Relaxed structures: Pnna BiTaO4(010) on Pbcm CaNb2O4(010)

1 cell of BiTaO4(010) on 1 of CaNb2O4(010), with [001] along [100]; the film is strained by +3.5% and +1.7% in the plane and −1.8% along its normal. The learned potential PET-MAD placed the film on the substrate, for up to three pairs of terminations. DFT then relaxed up to 6 Å on each side of the interface, with the rest of the substrate held and the rest of the film rigid, and the same atoms of each slab alone.

The interface (8 Bi, 8 Ca, 16 Nb, 64 O and 8 Ta atoms), relaxed in r2SCAN+rVV10:
104
Lattice="5.0485 0 0 0 5.8308 0 0 0 60.48" pbc="T T F"
Ca 0.886 4.374 7.299
O 2.581 4.37 8.644
O 0.046 0.006 8.66
O 2.55 1.453 8.729
O 0.048 2.904 8.659
Nb 4.227 1.455 9.948
Nb 4.24 4.37 9.94
Nb 1.738 0.007 9.979
Nb 1.739 2.902 9.978
O 2.572 4.371 11.249
O 2.591 1.455 11.271
O 0.025 2.923 11.29
O 0.023 5.822 11.291
Ca 0.966 1.458 12.877
Ca 4.082 4.373 12.963
O 5.01 0.027 14.557
O 2.457 1.458 14.624
O 5.01 2.888 14.557
O 2.487 4.373 14.581
Nb 0.804 4.373 15.846
Nb 3.311 0 15.89
Nb 0.804 1.458 15.935
Nb 3.311 2.915 15.89
O 2.487 1.458 17.199
O 5.01 2.942 17.223
O 2.457 4.373 17.156
O 5.01 5.804 17.223
Ca 4.082 1.458 18.817
Ca 0.966 4.373 18.903
O 0.039 0.027 20.496
O 0.039 2.888 20.496
O 2.561 4.373 20.521
O 2.592 1.458 20.564
Nb 1.738 0 21.83
Nb 1.738 2.915 21.83
Nb 4.245 4.373 21.785
Nb 4.245 1.458 21.874
O 2.561 1.458 23.139
O 2.592 4.373 23.096
O 0.039 2.942 23.163
O 0.039 5.804 23.163
Ca 0.966 1.458 24.757
Ca 4.082 4.373 24.843
O 5.026 0.021 26.426
O 5.027 2.893 26.429
O 2.472 1.454 26.486
O 2.502 4.368 26.468
Nb 0.806 4.373 27.732
Nb 3.334 0.005 27.757
Nb 0.822 1.459 27.804
Nb 3.334 2.9 27.76
O 2.524 1.438 29.049
O 2.484 4.354 29.05
O 5.014 0.018 29.07
O 5.019 2.923 29.098
Ca 4.016 1.546 30.795
Bi 1.357 4.507 30.951
O 2.129 2.603 31.688
O 3.152 5.411 31.698
O 0.234 0.771 32.761
O 0.003 3.665 32.874
Ta 1.41 2.102 33.425
Ta 3.86 5.034 33.463
O 2.776 0.946 34.054
O 2.518 3.873 34.082
O 0.601 2.416 35.213
O 4.736 5.359 35.213
Bi 4.085 1.464 36.344
Bi 1.242 4.379 36.339
O 0.606 0.507 37.462
O 4.72 3.423 37.459
O 2.689 2.116 38.604
O 2.643 5.032 38.603
Ta 1.402 0.893 39.227
Ta 3.927 3.809 39.229
O 0.099 2.097 39.854
O 0.183 5.013 39.856
O 2.199 0.512 40.999
O 3.127 3.432 40.996
Bi 3.765 1.474 42.12
Bi 1.559 4.395 42.111
O 2.199 2.434 43.236
O 3.132 5.344 43.231
O 0.109 0.832 44.377
O 0.167 3.744 44.38
Ta 1.401 2.05 45.002
Ta 3.926 4.965 45.003
O 2.696 0.835 45.628
O 2.627 3.755 45.63
O 0.606 2.424 46.776
O 4.724 5.346 46.772
Bi 4.085 1.464 47.893
Bi 1.242 4.379 47.888
O 0.639 0.519 48.953
O 4.755 3.417 49.06
O 2.619 2.187 50.115
O 2.625 5.054 50.132
Ta 1.511 0.802 50.734
Ta 3.93 3.841 50.82
O 0.117 5.117 51.342
O 0.051 1.999 51.353
O 2.344 0.669 52.475
O 3.333 3.392 52.606
Bi 4.072 1.542 53.146

The strained slab of Pnna BiTaO4(010) alone (8 Bi, 32 O and 8 Ta atoms), relaxed in r2SCAN+rVV10:
48
Lattice="5.0485 0 0 0 5.8308 0 0 0 35.84" pbc="T T F"
Bi 3.785 0.08 6.974
O 4.543 4.011 7.431
O 0.545 0.869 7.553
O 2.825 2.124 8.632
O 2.747 5.285 8.716
Ta 3.961 3.494 9.187
Ta 1.32 0.706 9.316
O 0.276 2.331 9.887
O 0.185 5.181 9.913
O 3.131 3.886 10.955
O 2.213 0.979 11.082
Bi 3.808 0.022 12.141
Bi 1.602 2.938 12.146
O 3.171 1.981 13.264
O 2.237 4.897 13.261
O 0.16 0.675 14.406
O 0.205 3.59 14.406
Ta 3.968 2.367 15.03
Ta 1.444 5.283 15.031
O 2.749 0.656 15.659
O 2.664 3.571 15.656
O 4.765 1.986 16.801
O 0.644 4.906 16.799
Bi 4.125 0.038 17.914
Bi 1.282 2.948 17.922
O 0.649 0.987 19.034
O 4.764 3.908 19.038
O 2.674 2.306 20.179
O 2.733 5.218 20.183
Ta 1.442 0.608 20.805
Ta 3.967 3.524 20.805
O 0.213 2.309 21.43
O 0.144 5.229 21.432
O 2.241 0.989 22.574
O 3.171 3.898 22.578
Bi 3.808 0.022 23.69
Bi 1.602 2.938 23.696
O 3.204 1.993 24.756
O 2.272 4.891 24.863
O 0.142 0.697 25.935
O 0.136 3.66 25.917
Ta 4.076 2.276 26.537
Ta 1.447 5.315 26.622
O 2.683 0.76 27.144
O 2.617 3.473 27.155
O 4.909 2.143 28.278
O 0.85 4.866 28.409
Bi 1.589 3.015 28.949

The interface (8 Bi, 8 Ca, 16 Nb, 64 O and 8 Ta atoms), relaxed in r2SCAN+rVV10:
104
Lattice="5.0485 0 0 0 5.8308 0 0 0 60.48" pbc="T T F"
Ca 4.236 1.464 7.234
O 0.015 0.055 8.746
O 2.597 1.456 8.74
O 0.018 2.857 8.75
O 2.575 4.369 8.738
Nb 1.731 2.927 9.998
Nb 4.239 4.371 9.963
Nb 1.731 5.815 9.997
Nb 4.232 1.456 10.121
O 2.532 1.456 11.324
O 2.583 4.372 11.27
O 0.043 2.955 11.364
O 0.044 5.791 11.363
Ca 0.966 1.458 12.941
Ca 4.082 4.373 13.026
O 5.01 0.027 14.62
O 5.01 2.888 14.62
O 2.487 4.373 14.645
O 2.457 1.458 14.687
Nb 0.804 4.373 15.909
Nb 3.311 0 15.953
Nb 0.804 1.458 15.998
Nb 3.311 2.915 15.953
O 2.457 4.373 17.22
O 2.487 1.458 17.262
O 5.01 2.942 17.287
O 5.01 5.804 17.287
Ca 4.082 1.458 18.881
Ca 0.966 4.373 18.966
O 0.039 0.027 20.56
O 2.592 1.458 20.627
O 0.039 2.888 20.56
O 2.561 4.373 20.585
Nb 4.245 4.373 21.849
Nb 1.738 0 21.893
Nb 4.245 1.458 21.938
Nb 1.738 2.915 21.893
O 2.561 1.458 23.202
O 0.039 2.942 23.227
O 2.592 4.373 23.159
O 0.039 5.804 23.227
Ca 0.966 1.458 24.82
Ca 4.082 4.373 24.906
O 5.028 0.022 26.491
O 5.029 2.905 26.488
O 2.499 4.376 26.534
O 2.467 1.477 26.555
Nb 3.313 0.017 27.809
Nb 3.343 2.924 27.837
Nb 0.824 4.373 27.811
Nb 0.811 1.469 27.856
O 5.04 2.923 29.1
O 5.005 5.811 29.115
O 2.499 1.502 29.151
O 2.495 4.383 29.158
Ca 1.492 3.022 30.855
Bi 3.886 0.146 31.021
O 0.632 1.053 31.761
O 4.658 4.074 31.756
O 2.76 2.246 32.827
O 2.531 5.14 32.942
Ta 1.339 0.678 33.529
Ta 3.936 3.575 33.492
O 0.254 2.418 34.121
O 5.046 5.348 34.148
O 2.216 1.002 35.278
O 3.13 3.891 35.279
Bi 3.772 0.023 36.405
Bi 1.566 2.939 36.41
O 3.135 1.982 37.528
O 2.201 4.899 37.525
O 0.123 0.677 38.67
O 0.169 3.591 38.67
Ta 3.932 2.369 39.294
Ta 1.408 5.284 39.295
O 2.713 0.657 39.923
O 2.628 3.573 39.92
O 4.728 1.987 41.065
O 0.608 4.907 41.063
Bi 4.088 0.039 42.178
Bi 1.246 2.949 42.186
O 0.613 0.988 43.298
O 4.728 3.91 43.302
O 2.638 2.307 44.443
O 2.696 5.219 44.447
Ta 1.406 0.609 45.069
Ta 3.93 3.525 45.069
O 0.177 2.31 45.694
O 0.107 5.23 45.696
O 2.205 0.99 46.838
O 3.135 3.899 46.842
Bi 3.772 0.023 47.954
Bi 1.566 2.939 47.959
O 3.168 1.995 49.02
O 2.236 4.892 49.126
O 0.106 0.699 50.199
O 0.1 3.662 50.181
Ta 4.04 2.277 50.801
Ta 1.411 5.317 50.886
O 2.647 0.761 51.408
O 2.58 3.475 51.419
O 4.873 2.144 52.542
O 0.813 4.867 52.673
Bi 1.552 3.017 53.213
